Relaxed structures from a DFT study of an adatom of O on free-standing monolayer BiOCl

They can include metastable forms and reference structures, such as a clean host or a free molecule. Learned potentials proposed many of the starting structures, and made any amorphous part.

A slab (Bi50Cl50O51, charge -1, net moment 1 μB), relaxed in HSE06:
151
Lattice="19.2772 0 0 0 19.2772 0 0 0 21" pbc="T T F"
Cl 11.568 0.003 6.998
Cl 15.344 0.003 6.992
Cl 3.889 3.889 7.009
Cl 7.715 3.86 6.984
Cl 11.57 3.859 6.99
Cl 15.391 3.885 7.015
Cl 19.274 3.933 6.991
Cl 3.862 7.715 6.984
Cl 7.717 7.716 6.973
Cl 11.566 7.712 6.974
Cl 15.419 7.706 6.989
Cl 19.275 7.708 6.997
Cl 0.004 11.569 6.998
Cl 3.86 11.571 6.99
Cl 7.713 11.565 6.974
Cl 11.561 11.56 6.972
Cl 15.417 11.562 6.984
Cl 0.002 15.345 6.992
Cl 3.885 15.391 7.014
Cl 7.707 15.417 6.989
Cl 11.562 15.416 6.984
Cl 15.389 15.389 7.008
Cl 3.932 19.274 6.989
Cl 7.708 19.273 6.997
Cl -0.001 0 7.052
Bi 5.759 1.935 8.393
Bi 9.639 1.929 8.398
Bi 13.52 1.933 8.401
Bi 1.932 5.761 8.393
Bi 5.79 5.793 8.387
Bi 9.638 5.788 8.397
Bi 13.483 5.794 8.392
Bi 17.344 5.759 8.401
Bi 1.925 9.641 8.398
Bi 5.784 9.641 8.397
Bi 9.636 9.64 8.392
Bi 13.488 9.639 8.396
Bi 17.347 9.639 8.398
Bi 1.93 13.522 8.401
Bi 5.791 13.486 8.392
Bi 9.636 13.492 8.397
Bi 13.483 13.487 8.386
Bi 17.341 13.518 8.393
Bi 5.756 17.347 8.4
Bi 13.515 17.345 8.394
Bi 9.636 17.352 8.398
Bi 1.868 1.87 8.518
Bi 17.401 1.878 8.52
Bi 1.875 17.403 8.519
Bi 17.409 17.411 8.518
O 9.638 3.855 9.647
O 9.639 7.717 9.647
O 3.855 9.64 9.647
O 7.715 9.64 9.647
O 11.56 9.638 9.647
O 15.421 9.638 9.646
O 9.637 11.562 9.647
O 9.637 15.422 9.647
O 2.049 -0.001 9.683
O 5.78 0.001 9.653
O 9.638 0.001 9.653
O 13.496 -0.001 9.653
O 17.228 0.003 9.684
O 7.711 1.93 9.654
O 11.565 1.931 9.658
O 3.889 1.959 9.703
O 15.394 1.96 9.716
O 19.275 2.051 9.684
O 1.959 3.89 9.703
O 5.797 3.879 9.656
O 13.485 3.879 9.669
O 17.317 3.884 9.716
O 0 5.781 9.653
O 3.878 5.799 9.656
O 7.722 5.794 9.651
O 11.556 5.792 9.654
O 15.398 5.793 9.669
O 1.929 7.713 9.654
O 5.792 7.723 9.651
O 13.485 7.721 9.654
O 17.346 7.712 9.657
O -0.001 9.64 9.653
O 1.93 11.567 9.657
O 5.79 11.558 9.654
O 13.483 11.555 9.65
O 17.347 11.565 9.654
O -0.002 13.498 9.652
O 3.878 13.487 9.669
O 7.719 13.487 9.654
O 11.555 13.485 9.65
O 15.397 13.48 9.656
O 1.959 15.396 9.715
O 5.791 15.4 9.669
O 13.478 15.399 9.656
O 17.318 15.388 9.702
O 0.001 17.229 9.683
O 3.882 17.319 9.715
O 7.711 17.348 9.657
O 11.564 17.348 9.655
O 15.387 17.319 9.703
Bi 3.88 0.007 10.905
Bi 7.71 0.001 10.909
Bi 11.565 -0.001 10.909
Bi 0.007 3.881 10.906
Bi 3.89 3.891 10.915
Bi 7.714 3.852 10.909
Bi 11.557 3.85 10.915
Bi 15.379 3.899 10.921
Bi 0 7.712 10.91
Bi 3.851 7.716 10.909
Bi 7.711 7.711 10.907
Bi 11.563 7.713 10.908
Bi 15.426 7.72 10.915
Bi 3.848 11.558 10.915
Bi 7.711 11.564 10.908
Bi 11.563 11.566 10.907
Bi 15.423 11.563 10.909
Bi 19.274 11.567 10.909
Bi 3.895 15.38 10.92
Bi 7.717 15.427 10.915
Bi 11.56 15.426 10.909
Bi 15.384 15.387 10.914
Bi 19.268 15.397 10.905
Bi 15.396 19.27 10.905
Bi 0 0.002 11.937
Cl 9.638 1.929 12.321
Cl 5.842 1.96 12.341
Cl 13.43 1.956 12.346
Cl 1.958 5.844 12.341
Cl 5.808 5.81 12.328
Cl 9.638 5.792 12.324
Cl 13.472 5.805 12.335
Cl 17.322 5.847 12.347
Cl 1.927 9.639 12.321
Cl 5.79 9.64 12.324
Cl 9.638 9.64 12.322
Cl 13.487 9.639 12.324
Cl 17.35 9.64 12.321
Cl 1.955 13.432 12.346
Cl 17.317 13.434 12.34
Cl 5.804 13.474 12.334
Cl 9.639 13.488 12.324
Cl 13.469 13.469 12.329
Cl 5.846 17.323 12.348
Cl 13.434 17.318 12.34
Cl 9.639 17.351 12.321
Cl 1.958 1.961 12.381
Cl 17.317 17.318 12.38
Cl 17.381 1.899 12.494
Cl 1.896 17.382 12.495
O 19.273 0.003 14.028

A slab (Bi50Cl50O51, charge -2), relaxed in HSE06:
151
Lattice="19.2772 0 0 0 19.2772 0 0 0 21" pbc="T T F"
Cl 0 0 6.514
Cl 3.977 0 6.453
Cl 7.719 0 6.513
Cl 11.559 0 6.513
Cl 15.301 0 6.453
Cl 3.902 3.901 6.51
Cl 7.718 3.86 6.498
Cl 11.56 3.86 6.498
Cl 15.376 3.901 6.51
Cl 0 3.976 6.453
Cl 0 7.718 6.513
Cl 3.861 7.717 6.498
Cl 7.718 7.717 6.483
Cl 11.56 7.717 6.483
Cl 15.417 7.717 6.498
Cl 0 11.559 6.513
Cl 3.861 11.559 6.498
Cl 7.718 11.56 6.483
Cl 11.56 11.56 6.483
Cl 15.417 11.56 6.498
Cl 0 15.3 6.453
Cl 3.902 15.376 6.51
Cl 7.718 15.416 6.498
Cl 11.56 15.417 6.498
Cl 15.376 15.375 6.51
Bi 5.753 1.926 7.93
Bi 9.638 1.922 7.931
Bi 13.524 1.926 7.93
Bi 1.926 5.754 7.93
Bi 5.785 5.786 7.919
Bi 9.639 5.783 7.924
Bi 13.492 5.786 7.919
Bi 17.351 5.754 7.93
Bi 1.921 9.639 7.931
Bi 5.783 9.639 7.924
Bi 9.638 9.639 7.916
Bi 13.494 9.639 7.924
Bi 17.355 9.639 7.931
Bi 1.926 13.524 7.93
Bi 5.785 13.492 7.919
Bi 9.638 13.494 7.924
Bi 13.492 13.492 7.919
Bi 17.351 13.524 7.93
Bi 5.753 17.351 7.93
Bi 9.639 17.356 7.931
Bi 13.524 17.352 7.93
Bi 1.873 1.873 7.999
Bi 17.404 1.873 7.999
Bi 1.873 17.404 7.999
Bi 17.404 17.405 7.999
O 2.083 0 9.109
O 17.194 0 9.109
O 0 2.083 9.109
O 0 17.194 9.11
O 5.765 0 9.182
O 9.639 0 9.185
O 13.512 0 9.182
O 7.71 1.926 9.183
O 11.568 1.926 9.183
O 3.88 1.967 9.225
O 15.397 1.967 9.226
O 1.967 3.879 9.225
O 5.8 3.878 9.184
O 9.639 3.853 9.172
O 13.477 3.879 9.183
O 17.31 3.88 9.226
O 0 5.765 9.182
O 3.879 5.8 9.184
O 7.723 5.793 9.178
O 11.555 5.793 9.178
O 15.399 5.8 9.183
O 1.926 7.709 9.183
O 5.793 7.723 9.178
O 9.639 7.717 9.169
O 13.484 7.723 9.178
O 17.351 7.709 9.183
O 0 9.639 9.185
O 3.854 9.639 9.172
O 7.717 9.639 9.169
O 11.56 9.639 9.169
O 15.424 9.639 9.172
O 1.927 11.568 9.183
O 5.793 11.554 9.178
O 9.639 11.56 9.169
O 13.484 11.554 9.178
O 17.351 11.568 9.183
O 0 13.512 9.182
O 3.879 13.477 9.184
O 7.723 13.484 9.178
O 11.555 13.484 9.178
O 15.399 13.477 9.184
O 1.967 15.397 9.225
O 5.8 15.399 9.184
O 9.639 15.424 9.172
O 13.477 15.399 9.184
O 17.31 15.398 9.225
O 3.88 17.31 9.225
O 15.398 17.31 9.225
O 7.71 17.351 9.183
O 11.568 17.351 9.183
Bi 3.811 0 10.417
Bi 7.696 0 10.438
Bi 11.581 0 10.438
Bi 15.466 0 10.417
Bi 0 3.811 10.417
Bi 7.711 3.85 10.435
Bi 11.566 3.85 10.435
Bi 0 7.696 10.438
Bi 3.849 7.711 10.435
Bi 7.712 7.712 10.43
Bi 11.565 7.712 10.43
Bi 15.427 7.711 10.435
Bi 0 11.581 10.438
Bi 3.849 11.566 10.435
Bi 7.712 11.565 10.43
Bi 11.565 11.566 10.43
Bi 15.428 11.566 10.435
Bi 7.711 15.428 10.435
Bi 11.566 15.428 10.435
Bi 0 15.466 10.417
Bi 3.878 3.879 10.451
Bi 15.399 3.878 10.451
Bi 3.878 15.399 10.451
Bi 15.399 15.399 10.451
Cl 9.639 1.927 11.855
Cl 5.849 1.96 11.868
Cl 13.428 1.961 11.869
Cl 1.961 5.849 11.868
Cl 5.816 5.815 11.867
Cl 9.639 5.795 11.86
Cl 13.462 5.816 11.867
Cl 17.317 5.849 11.869
Cl 1.928 9.638 11.855
Cl 5.796 9.638 11.86
Cl 9.639 9.639 11.86
Cl 13.482 9.638 11.86
Cl 17.35 9.638 11.855
Cl 1.961 13.428 11.869
Cl 17.317 13.428 11.868
Cl 5.816 13.461 11.867
Cl 9.639 13.481 11.86
Cl 13.462 13.461 11.867
Cl 5.849 17.316 11.869
Cl 9.639 17.35 11.855
Cl 13.428 17.316 11.868
Cl 2.029 2.028 12.005
Cl 17.25 2.027 12.001
Cl 2.028 17.249 12.003
Cl 17.249 17.248 12.005
Bi 0 -0.001 12.659
O 0.001 -0.001 14.547

A slab (Bi50Cl50O51, charge +2), relaxed in rev-vdW-DF2:
151
Lattice="19.3842 0 0 0 19.3842 0 0 0 21" pbc="T T F"
Cl 7.749 0.004 7.604
Cl 3.833 3.834 7.59
Cl 15.547 3.827 7.594
Cl 19.371 3.831 7.615
Cl 7.73 3.864 7.61
Cl 11.623 3.866 7.592
Cl 0.004 7.75 7.604
Cl 3.863 7.73 7.61
Cl 7.739 7.739 7.6
Cl 11.629 7.756 7.599
Cl 15.516 7.767 7.592
Cl 3.866 11.622 7.592
Cl 7.755 11.629 7.599
Cl 11.649 11.649 7.601
Cl 19.375 11.649 7.614
Cl 15.524 11.666 7.619
Cl 3.827 15.546 7.594
Cl 7.766 15.515 7.592
Cl 11.665 15.524 7.619
Cl 15.556 15.557 7.641
Cl 3.831 19.37 7.615
Cl 11.648 19.376 7.614
Cl 19.375 15.545 7.654
Cl 15.545 19.375 7.654
Cl 19.37 19.37 7.682
Bi 2.007 2.007 8.921
Bi 17.398 1.983 8.947
Bi 1.984 17.397 8.946
Bi 5.833 1.927 8.987
Bi 9.686 1.944 8.974
Bi 13.527 1.961 8.968
Bi 1.928 5.833 8.987
Bi 5.829 5.829 8.974
Bi 9.687 5.82 8.969
Bi 13.554 5.83 8.972
Bi 17.428 5.855 8.963
Bi 1.945 9.686 8.974
Bi 5.82 9.687 8.969
Bi 9.691 9.691 8.972
Bi 13.564 9.695 8.97
Bi 17.442 9.703 8.974
Bi 1.962 13.526 8.968
Bi 5.83 13.553 8.972
Bi 9.695 13.564 8.97
Bi 13.552 13.55 8.972
Bi 17.458 13.567 9.003
Bi 5.855 17.428 8.963
Bi 9.703 17.441 8.974
Bi 17.411 17.41 9.022
Bi 13.568 17.458 9.003
O 13.553 3.883 10.244
O 17.443 3.891 10.245
O 15.505 5.834 10.241
O 3.883 13.552 10.244
O 5.834 15.504 10.241
O 3.891 17.443 10.245
O 9.691 0 10.263
O 13.556 0.019 10.286
O 3.862 1.922 10.272
O 7.75 1.938 10.266
O 11.619 1.941 10.265
O 15.49 1.937 10.261
O 19.379 1.939 10.26
O 1.922 3.863 10.271
O 5.799 3.872 10.268
O 9.686 3.881 10.26
O 3.872 5.799 10.268
O 7.746 5.81 10.259
O 11.627 5.822 10.252
O 19.371 5.826 10.266
O 5.81 7.746 10.259
O 1.938 7.75 10.266
O 9.687 7.753 10.257
O 13.563 7.758 10.253
O 17.445 7.764 10.259
O 0 9.692 10.263
O 3.881 9.686 10.26
O 7.753 9.687 10.257
O 11.63 9.696 10.256
O 15.504 9.697 10.261
O 1.941 11.619 10.265
O 5.822 11.626 10.252
O 9.696 11.63 10.257
O 13.573 11.636 10.262
O 17.447 11.634 10.277
O 0.02 13.556 10.285
O 7.758 13.562 10.253
O 11.636 13.573 10.263
O 15.507 13.581 10.28
O 1.938 15.489 10.26
O 9.697 15.504 10.261
O 13.581 15.507 10.28
O 17.469 15.521 10.324
O 7.764 17.444 10.259
O 11.634 17.447 10.277
O 15.522 17.469 10.325
O 1.939 19.378 10.26
O 5.826 19.37 10.266
O 19.381 17.477 10.387
O 17.478 19.382 10.387
Bi 0.064 0.063 11.323
Bi 3.904 3.903 11.519
Bi 11.625 3.891 11.538
Bi 7.757 7.757 11.545
Bi 11.624 7.76 11.544
Bi 15.495 7.758 11.537
Bi 3.891 11.624 11.539
Bi 7.76 11.624 11.544
Bi 11.626 11.626 11.544
Bi 7.758 15.495 11.537
Bi 15.452 15.451 11.528
Bi 11.597 0.003 11.561
Bi 15.408 0.081 11.576
Bi 7.765 3.881 11.552
Bi 15.502 3.897 11.553
Bi 19.335 3.947 11.561
Bi 3.881 7.764 11.553
Bi 19.38 7.772 11.553
Bi 0.004 11.597 11.561
Bi 15.504 11.608 11.558
Bi 0.082 15.408 11.574
Bi 3.897 15.501 11.553
Bi 11.609 15.503 11.559
Bi 3.947 19.334 11.56
Bi 7.772 19.379 11.553
Cl 5.786 1.91 12.929
Cl 9.681 1.94 12.925
Cl 13.573 1.947 12.935
Cl 17.347 2.09 12.906
Cl 1.91 5.786 12.929
Cl 5.785 5.785 12.917
Cl 9.682 5.812 12.915
Cl 13.569 5.82 12.915
Cl 17.45 5.808 12.919
Cl 1.939 9.682 12.925
Cl 5.811 9.681 12.915
Cl 9.69 9.69 12.915
Cl 13.573 9.698 12.917
Cl 17.447 9.695 12.928
Cl 1.946 13.573 12.936
Cl 5.819 13.568 12.915
Cl 9.698 13.573 12.917
Cl 13.593 13.594 12.931
Cl 2.085 17.346 12.905
Cl 5.807 17.449 12.919
Cl 9.694 17.447 12.928
Cl 1.55 1.548 12.996
Cl 17.47 13.588 12.953
Cl 13.586 17.472 12.954
O 18.774 18.777 13.32
Cl 17.605 17.607 13.41

A slab (Bi50Cl50O51, charge +1, net moment 1 μB), relaxed in r2SCAN+rVV10:
151
Lattice="19.2536 0 0 0 19.2536 0 0 0 21" pbc="T T F"
Cl 0.006 0.006 7.218
Cl 3.849 0 7.24
Cl 15.391 0.005 7.223
Cl 0.001 3.849 7.24
Cl 3.846 3.845 7.247
Cl 15.4 3.846 7.243
Cl 19.251 11.557 7.247
Cl 0.005 15.39 7.223
Cl 3.846 15.4 7.243
Cl 15.397 15.397 7.23
Cl 11.557 19.25 7.247
Cl 7.699 3.849 7.256
Cl 11.552 3.849 7.251
Cl 3.849 7.699 7.256
Cl 7.699 7.699 7.26
Cl 11.551 7.7 7.258
Cl 15.401 7.7 7.253
Cl 19.251 7.7 7.251
Cl 3.849 11.552 7.251
Cl 7.7 11.551 7.258
Cl 11.554 11.554 7.253
Cl 15.4 11.558 7.251
Cl 7.7 15.401 7.253
Cl 11.558 15.4 7.251
Cl 7.7 19.25 7.251
Bi 1.936 1.936 8.596
Bi 5.779 1.923 8.622
Bi 9.622 1.925 8.627
Bi 13.464 1.933 8.606
Bi 17.322 1.929 8.585
Bi 1.923 5.779 8.622
Bi 5.776 5.776 8.63
Bi 9.624 5.774 8.631
Bi 13.474 5.779 8.625
Bi 17.328 5.778 8.619
Bi 1.925 9.622 8.627
Bi 5.774 9.624 8.631
Bi 9.623 9.623 8.633
Bi 13.477 9.621 8.627
Bi 17.327 9.624 8.625
Bi 1.933 13.464 8.606
Bi 5.779 13.473 8.625
Bi 9.622 13.477 8.627
Bi 13.462 13.461 8.607
Bi 17.333 13.472 8.602
Bi 1.929 17.322 8.585
Bi 5.779 17.328 8.62
Bi 9.624 17.327 8.625
Bi 13.472 17.332 8.602
Bi 17.319 17.319 8.566
O 19.245 17.331 9.846
O 17.331 19.245 9.846
O 13.486 -0.001 9.881
O 3.843 1.916 9.883
O 7.699 1.921 9.895
O 11.554 1.92 9.89
O 15.405 1.912 9.874
O 19.25 1.907 9.87
O 1.916 3.842 9.883
O 5.769 3.846 9.897
O 9.626 3.846 9.898
O 13.484 3.846 9.89
O 17.329 3.838 9.878
O 3.846 5.768 9.897
O 7.698 5.771 9.9
O 11.554 5.772 9.897
O 15.404 5.769 9.894
O 19.25 5.773 9.891
O 1.922 7.699 9.895
O 5.772 7.698 9.9
O 9.626 7.699 9.901
O 13.48 7.698 9.896
O 17.327 7.699 9.891
O 3.847 9.626 9.898
O 7.7 9.626 9.901
O 11.553 9.627 9.899
O 15.404 9.626 9.896
O 19.25 9.627 9.895
O 1.921 11.553 9.89
O 5.772 11.553 9.897
O 9.627 11.552 9.899
O 13.481 11.554 9.891
O 17.326 11.559 9.886
O -0.001 13.485 9.881
O 3.846 13.483 9.89
O 7.699 13.48 9.897
O 11.555 13.481 9.891
O 15.402 13.491 9.885
O 1.912 15.405 9.874
O 5.769 15.404 9.894
O 9.627 15.404 9.896
O 13.491 15.402 9.885
O 17.331 15.418 9.863
O 3.838 17.329 9.878
O 7.699 17.326 9.891
O 11.56 17.326 9.886
O 15.418 17.33 9.863
O 5.774 19.25 9.891
O 9.628 19.25 9.895
O 1.908 19.25 9.87
Bi -0.001 -0.001 11.075
Bi 15.391 0.016 11.108
Bi 15.402 3.853 11.146
Bi 19.25 3.852 11.149
Bi 0.015 15.391 11.108
Bi 3.853 15.402 11.146
Bi 15.377 15.377 11.097
Bi 3.852 19.25 11.149
Bi 3.849 3.848 11.15
Bi 7.7 3.848 11.164
Bi 11.551 3.847 11.161
Bi 3.848 7.699 11.164
Bi 7.699 7.699 11.167
Bi 11.55 7.699 11.165
Bi 15.403 7.699 11.162
Bi 19.251 7.699 11.16
Bi -0.002 11.55 11.156
Bi 15.404 11.544 11.159
Bi 3.847 11.551 11.161
Bi 7.699 11.55 11.165
Bi 11.551 11.55 11.159
Bi 7.699 15.403 11.162
Bi 11.544 15.404 11.159
Bi 7.699 19.251 11.16
Bi 11.55 19.251 11.156
O 17.518 17.518 12.168
Cl 1.875 1.875 12.518
Cl 5.759 1.913 12.532
Cl 9.634 1.915 12.535
Cl 13.499 1.906 12.523
Cl 17.36 1.863 12.533
Cl 1.913 5.759 12.531
Cl 5.762 5.761 12.537
Cl 9.629 5.768 12.538
Cl 13.492 5.759 12.534
Cl 17.329 5.757 12.532
Cl 1.915 9.633 12.535
Cl 5.769 9.628 12.538
Cl 9.63 9.63 12.538
Cl 13.487 9.633 12.536
Cl 17.326 9.635 12.535
Cl 1.907 13.498 12.524
Cl 5.759 13.492 12.534
Cl 9.634 13.487 12.536
Cl 13.51 13.509 12.527
Cl 17.329 13.511 12.538
Cl 5.757 17.329 12.532
Cl 9.636 17.326 12.535
Cl 13.512 17.329 12.538
Cl 1.864 17.36 12.533
Cl 17.415 17.417 13.782

A slab (Bi50Cl50O51, charge +1, net moment 1 μB), relaxed in rev-vdW-DF2:
151
Lattice="19.3842 0 0 0 19.3842 0 0 0 21" pbc="T T F"
Cl 0.006 0.006 7.185
Cl 3.874 0.001 7.208
Cl 7.753 -0.001 7.215
Cl 11.633 0 7.207
Cl 15.498 0.009 7.183
Cl 0.002 3.874 7.208
Cl 3.874 3.873 7.213
Cl 7.754 3.875 7.219
Cl 11.63 3.876 7.214
Cl 15.507 3.873 7.207
Cl 0 7.753 7.214
Cl 3.877 7.754 7.218
Cl 7.754 7.754 7.222
Cl 11.63 7.754 7.218
Cl 15.508 7.755 7.214
Cl 0.001 11.634 7.206
Cl 3.877 11.631 7.213
Cl 7.754 11.632 7.219
Cl 11.633 11.634 7.213
Cl 15.506 11.634 7.208
Cl 0.009 15.499 7.183
Cl 3.874 15.507 7.207
Cl 7.755 15.509 7.215
Cl 11.633 15.506 7.208
Cl 15.501 15.502 7.185
Bi 17.446 17.446 8.53
Bi 1.948 1.948 8.575
Bi 5.819 1.938 8.595
Bi 9.689 1.94 8.597
Bi 13.561 1.946 8.578
Bi 17.441 1.943 8.564
Bi 1.937 5.819 8.595
Bi 5.817 5.817 8.602
Bi 9.692 5.815 8.601
Bi 13.567 5.819 8.597
Bi 17.447 5.817 8.594
Bi 1.94 9.688 8.597
Bi 5.815 9.692 8.601
Bi 9.691 9.691 8.602
Bi 13.57 9.688 8.595
Bi 17.445 9.69 8.593
Bi 1.947 13.561 8.577
Bi 5.819 13.567 8.597
Bi 9.689 13.57 8.595
Bi 13.559 13.559 8.575
Bi 17.451 13.564 8.564
Bi 1.945 17.44 8.563
Bi 5.818 17.447 8.594
Bi 9.69 17.445 8.594
Bi 13.563 17.451 8.563
O 17.447 15.52 9.836
O 15.518 17.447 9.836
O 19.373 17.445 9.836
O 17.445 19.371 9.836
O 1.924 -0.002 9.864
O 13.578 -0.002 9.862
O 3.872 1.932 9.874
O 7.754 1.935 9.882
O 11.633 1.933 9.876
O 15.51 1.929 9.863
O 19.382 1.923 9.865
O 1.933 3.872 9.873
O 5.812 3.875 9.883
O 9.693 3.874 9.883
O 13.574 3.875 9.875
O 17.446 3.867 9.869
O 3.875 5.812 9.883
O 7.753 5.813 9.886
O 11.633 5.814 9.883
O 15.509 5.811 9.88
O 19.382 5.813 9.879
O 1.935 7.754 9.881
O 5.814 7.753 9.885
O 9.694 7.755 9.885
O 13.572 7.753 9.881
O 17.446 7.754 9.877
O 3.874 9.694 9.883
O 7.755 9.694 9.886
O 11.632 9.695 9.883
O 15.51 9.694 9.879
O 19.382 9.696 9.88
O 1.933 11.633 9.875
O 5.814 11.633 9.883
O 9.695 11.632 9.883
O 13.575 11.635 9.873
O 17.446 11.64 9.868
O 3.874 13.575 9.876
O 7.753 13.573 9.882
O 11.635 13.575 9.874
O 15.509 13.584 9.864
O 19.382 13.579 9.863
O 1.93 15.509 9.862
O 5.811 15.509 9.881
O 9.694 15.509 9.88
O 13.583 15.509 9.864
O 3.867 17.446 9.869
O 7.754 17.446 9.879
O 11.64 17.445 9.87
O 5.813 19.382 9.88
O 9.696 19.382 9.881
Bi 0.005 0.003 11.089
Bi 15.5 0.005 11.112
Bi 0.008 15.501 11.111
Bi 15.503 15.504 11.089
Bi 3.879 -0.001 11.155
Bi 7.754 -0.001 11.162
Bi 11.631 0 11.151
Bi -0.001 3.878 11.155
Bi 3.875 3.876 11.157
Bi 7.754 3.877 11.165
Bi 11.632 3.876 11.163
Bi 15.508 3.876 11.151
Bi -0.001 7.754 11.162
Bi 3.877 7.754 11.165
Bi 7.754 7.754 11.168
Bi 11.631 7.753 11.165
Bi 15.509 7.753 11.162
Bi 0 11.631 11.151
Bi 3.876 11.631 11.162
Bi 7.753 11.63 11.165
Bi 11.632 11.632 11.157
Bi 15.509 11.629 11.155
Bi 3.876 15.507 11.15
Bi 7.754 15.508 11.163
Bi 11.629 15.508 11.155
O 17.445 17.449 12.172
Cl 1.906 1.907 12.532
Cl 5.804 1.93 12.543
Cl 9.703 1.927 12.544
Cl 13.586 1.923 12.531
Cl 17.457 1.891 12.546
Cl 1.929 5.805 12.543
Cl 5.807 5.808 12.547
Cl 9.696 5.812 12.547
Cl 13.581 5.805 12.544
Cl 17.446 5.803 12.542
Cl 1.926 9.703 12.544
Cl 5.811 9.696 12.547
Cl 9.7 9.7 12.547
Cl 13.578 9.703 12.543
Cl 17.446 9.705 12.542
Cl 1.921 13.585 12.531
Cl 5.804 13.581 12.544
Cl 9.704 13.578 12.543
Cl 13.602 13.6 12.532
Cl 17.434 13.617 12.546
Cl 5.801 17.445 12.543
Cl 9.706 17.446 12.543
Cl 13.62 17.435 12.544
Cl 1.888 17.457 12.544
Cl 17.446 17.446 13.817

A slab (Bi50Cl50O51), relaxed in rev-vdW-DF2:
151
Lattice="19.3842 0 0 0 19.3842 0 0 0 21" pbc="T T F"
Cl 7.753 -0.002 7.029
Cl 3.874 3.874 7.027
Cl 7.753 3.875 7.026
Cl 11.633 3.875 7.027
Cl 15.511 3.87 7.034
Cl 19.381 3.87 7.034
Cl 3.874 7.754 7.026
Cl 7.753 7.754 7.025
Cl 11.632 7.754 7.026
Cl 15.509 7.754 7.029
Cl 19.382 7.754 7.03
Cl 3.874 11.634 7.027
Cl 7.753 11.633 7.026
Cl 11.633 11.633 7.027
Cl 15.511 11.638 7.034
Cl 19.38 11.638 7.035
Cl 3.87 15.511 7.034
Cl 7.753 15.51 7.03
Cl 11.637 15.511 7.034
Cl 15.509 15.51 7.044
Cl 19.382 15.51 7.045
Cl 3.87 19.381 7.034
Cl 11.637 19.381 7.034
Cl 15.509 19.382 7.044
Cl 19.382 19.382 7.044
Bi 1.943 1.944 8.425
Bi 5.816 1.94 8.424
Bi 9.691 1.94 8.424
Bi 13.563 1.944 8.425
Bi 17.446 1.931 8.441
Bi 1.939 5.816 8.424
Bi 5.816 5.816 8.422
Bi 9.691 5.816 8.422
Bi 13.568 5.816 8.424
Bi 17.445 5.814 8.425
Bi 1.939 9.692 8.424
Bi 5.816 9.691 8.422
Bi 9.691 9.692 8.422
Bi 13.568 9.692 8.424
Bi 17.445 9.694 8.425
Bi 1.943 13.564 8.425
Bi 5.816 13.568 8.424
Bi 9.691 13.568 8.424
Bi 13.564 13.564 8.425
Bi 17.446 13.576 8.441
Bi 1.931 17.446 8.441
Bi 5.814 17.446 8.425
Bi 9.693 17.446 8.425
Bi 13.576 17.446 8.44
Bi 17.445 17.446 8.448
O 1.943 0.005 9.712
O 5.816 0.001 9.705
O 9.691 0.001 9.705
O 13.564 0.005 9.712
O 0.004 1.943 9.712
O 3.879 1.94 9.706
O 7.753 1.939 9.704
O 11.628 1.941 9.706
O 15.502 1.943 9.712
O 1.94 3.879 9.706
O 5.816 3.878 9.702
O 9.69 3.878 9.702
O 13.567 3.88 9.706
O 17.446 3.878 9.711
O 0 5.816 9.706
O 3.877 5.817 9.702
O 7.753 5.816 9.701
O 11.629 5.817 9.702
O 15.507 5.816 9.705
O 1.938 7.754 9.704
O 5.815 7.754 9.702
O 9.691 7.754 9.702
O 13.569 7.754 9.704
O 17.446 7.754 9.705
O 0 9.692 9.706
O 3.877 9.691 9.702
O 7.753 9.691 9.702
O 11.629 9.691 9.702
O 15.507 9.692 9.705
O 1.94 11.628 9.707
O 5.816 11.63 9.702
O 9.69 11.63 9.702
O 13.567 11.628 9.707
O 17.445 11.63 9.711
O 0.004 13.565 9.713
O 3.879 13.568 9.707
O 7.753 13.569 9.704
O 11.628 13.567 9.707
O 15.502 13.564 9.712
O 1.943 15.503 9.713
O 5.816 15.507 9.706
O 9.691 15.507 9.705
O 13.564 15.503 9.712
O 17.445 15.515 9.74
O 3.878 17.446 9.711
O 7.754 17.446 9.705
O 11.629 17.446 9.711
O 15.514 17.446 9.739
O 19.377 17.446 9.739
O 17.445 19.377 9.739
Bi 0.026 0.026 11.005
Bi 3.884 0.001 10.991
Bi 7.754 0 10.986
Bi 11.623 0 10.991
Bi 15.48 0.027 11.004
Bi 0 3.884 10.991
Bi 3.879 3.879 10.986
Bi 7.753 3.878 10.984
Bi 11.628 3.879 10.986
Bi 15.507 3.884 10.991
Bi 0 7.754 10.986
Bi 3.878 7.754 10.984
Bi 7.753 7.754 10.984
Bi 11.629 7.754 10.984
Bi 15.507 7.754 10.986
Bi 0 11.623 10.992
Bi 3.879 11.629 10.987
Bi 7.753 11.629 10.984
Bi 11.628 11.629 10.987
Bi 15.507 11.623 10.991
Bi 0.026 15.482 11.005
Bi 3.884 15.507 10.991
Bi 7.754 15.507 10.986
Bi 11.623 15.508 10.991
Bi 15.481 15.481 11.005
Cl 5.818 1.94 12.38
Cl 9.689 1.94 12.38
Cl 17.445 1.944 12.386
Cl 1.95 1.95 12.388
Cl 13.557 1.951 12.387
Cl 1.939 5.818 12.38
Cl 5.816 5.817 12.378
Cl 9.69 5.817 12.378
Cl 13.567 5.818 12.38
Cl 17.445 5.817 12.382
Cl 1.939 9.69 12.38
Cl 5.817 9.69 12.378
Cl 9.69 9.69 12.378
Cl 13.567 9.69 12.38
Cl 17.445 9.69 12.382
Cl 1.95 13.557 12.388
Cl 5.818 13.568 12.38
Cl 9.689 13.568 12.38
Cl 13.556 13.557 12.388
Cl 17.445 13.563 12.386
Cl 1.944 17.446 12.386
Cl 5.817 17.446 12.382
Cl 9.69 17.446 12.382
Cl 13.563 17.446 12.386
Cl 17.446 17.446 12.388
O 17.445 17.449 13.975
